Relaxed structures from a DFT study of Ti on Si's site in SiC (P63mc); 4H polytype, on the Si site with 4 C at 1.88 to 1.89 Å

They can include metastable forms, forms that only their symmetry keeps from distorting, and reference structures, such as a clean host or a free molecule. Many lattices were held, and may come from another functional. Learned potentials proposed many of the starting structures, and made any amorphous part.

A supercell with the defect (80 C, 79 Si and 1 Ti atoms), relaxed in r2SCAN:
160
Lattice="-6.1558 10.6622 0 7.6948 -2.6655 -10.0772 -12.3116 -5.3311 0" pbc="T T T"
Si -0.002 -5.331 -10.074
Si -4.617 -2.666 -10.07
Si 1.539 -2.664 -10.075
Si 4.619 -2.665 -10.075
Si -4.618 2.663 -10.074
Si -1.538 2.664 -10.075
Si 0.003 5.332 -10.075
C -6.158 -5.338 -8.197
C -3.078 -5.338 -8.198
C -7.703 -2.662 -8.198
C -4.617 -2.665 -8.164
C -1.531 -2.662 -8.197
C 1.542 -2.663 -8.187
C 4.617 -2.666 -8.188
C -9.235 0.001 -8.19
C -6.163 0.004 -8.198
C -3.072 0.006 -8.196
C 0.001 0.002 -8.189
C 3.078 0.001 -8.188
C -10.773 2.665 -8.19
C -7.697 2.665 -8.191
C -4.619 2.665 -8.186
C -1.538 2.668 -8.188
C 1.536 2.667 -8.19
C -6.157 5.331 -8.185
C -3.078 5.331 -8.19
C 0.001 5.332 -8.187
Si -4.618 -6.221 -7.561
Si -6.18 -3.567 -7.571
Si -3.055 -3.567 -7.571
Si 0.004 -3.553 -7.557
Si -7.698 -0.888 -7.561
Si -4.618 -0.862 -7.571
Si -1.538 -0.887 -7.561
Si 1.539 -0.887 -7.557
Si 4.614 -0.892 -7.557
Si -9.235 1.777 -7.559
Si -6.16 1.779 -7.557
Si -3.076 1.782 -7.557
Si -0.002 1.779 -7.557
Si 3.072 1.778 -7.558
Si -7.695 4.439 -7.557
Si -4.617 4.443 -7.557
Si -1.539 4.445 -7.558
Si 1.538 4.443 -7.557
Si -3.077 7.107 -7.558
Si 0 7.108 -7.558
C -7.707 -6.239 -5.661
C -9.258 -3.553 -5.662
C -6.269 -3.617 -5.706
C -2.969 -3.617 -5.706
C -10.776 -0.888 -5.662
C -7.699 -0.887 -5.665
C -1.539 -0.887 -5.665
C 1.538 -0.888 -5.663
C -4.618 -0.76 -5.706
C -12.311 1.777 -5.662
C -9.236 1.777 -5.663
C -6.166 1.791 -5.662
C -3.069 1.797 -5.662
C -0.007 1.779 -5.663
C -10.774 4.441 -5.665
C -7.688 4.429 -5.662
C -4.616 4.443 -5.663
C -1.537 4.449 -5.663
C -6.134 7.11 -5.662
C -3.075 7.103 -5.663
Ti -4.617 -2.664 -5.093
Si -6.171 -5.352 -5.04
Si -7.722 -2.667 -5.04
Si -1.512 -2.666 -5.039
Si -12.311 0.003 -5.039
Si -9.238 0.001 -5.039
Si -6.168 0.021 -5.038
Si -3.067 0.024 -5.04
Si 0.001 0.003 -5.04
Si 3.075 -0.001 -5.04
Si -10.773 2.663 -5.039
Si -7.697 2.665 -5.037
Si -4.618 2.668 -5.04
Si -1.536 2.677 -5.038
Si 1.527 2.667 -5.037
Si -9.222 5.313 -5.038
Si -6.153 5.33 -5.041
Si -3.078 5.331 -5.039
Si -4.606 7.997 -5.039
Si -1.541 7.987 -5.038
C -9.234 -5.331 -3.151
C -7.699 -2.666 -3.15
C -3.076 0.002 -3.151
C 0 0 -3.152
C -4.618 2.665 -3.151
C -6.156 5.33 -3.152
C -7.691 7.997 -3.15
C -4.614 7.997 -3.151
C -10.776 -2.665 -3.149
C -4.616 -2.666 -3.069
C -12.312 0.001 -3.149
C -9.235 0 -3.149
C -6.158 0.002 -3.149
C -13.851 2.662 -3.149
C -10.773 2.665 -3.149
C -7.696 2.665 -3.149
C -1.538 2.668 -3.149
C -12.314 5.328 -3.15
C -9.233 5.328 -3.15
C -3.078 5.33 -3.15
Si -10.773 -4.444 -2.521
Si -7.695 -4.444 -2.519
Si -12.312 -1.775 -2.517
Si -9.236 -1.778 -2.518
Si -6.162 -1.775 -2.51
Si -3.071 -1.774 -2.511
Si -13.85 0.886 -2.517
Si -10.773 0.888 -2.517
Si -7.695 0.89 -2.518
Si -4.616 0.889 -2.519
Si -1.537 0.89 -2.52
Si -15.389 3.554 -2.52
Si -12.312 3.551 -2.518
Si -9.232 3.552 -2.518
Si -6.156 3.554 -2.52
Si -3.078 3.553 -2.52
Si -10.773 6.212 -2.51
Si -7.694 6.219 -2.52
Si -4.617 6.22 -2.521
Si -6.152 8.885 -2.519
C -10.772 -4.445 -0.628
C -12.312 -1.776 -0.621
C -9.235 -1.777 -0.624
C -6.162 -1.774 -0.615
C -13.85 0.887 -0.621
C -10.773 0.888 -0.621
C -7.693 0.89 -0.625
C -4.615 0.888 -0.624
C -1.537 0.888 -0.627
C -15.39 3.554 -0.627
C -12.312 3.553 -0.624
C -9.231 3.554 -0.625
C -6.155 3.554 -0.625
C -3.078 3.553 -0.626
C -13.85 6.22 -0.623
C -10.773 6.211 -0.615
C -7.695 6.22 -0.625
C -4.618 6.221 -0.627
C -9.226 8.889 -0.616
C -6.154 8.885 -0.625
Si -10.773 -2.669 -0.005
Si -9.23 0.001 -0.004
Si 0.001 -0.001 -0.002
Si -13.853 2.666 -0.005
Si -10.77 2.668 -0.004
Si -7.693 2.666 -0.001
Si -4.617 2.665 0
Si -1.54 2.662 -0.005
Si -15.39 5.33 -0.002
Si -6.157 5.332 -0.002
Si -3.082 5.331 -0.005
Si -10.772 7.996 -0.004
Si -4.617 7.997 -0.002
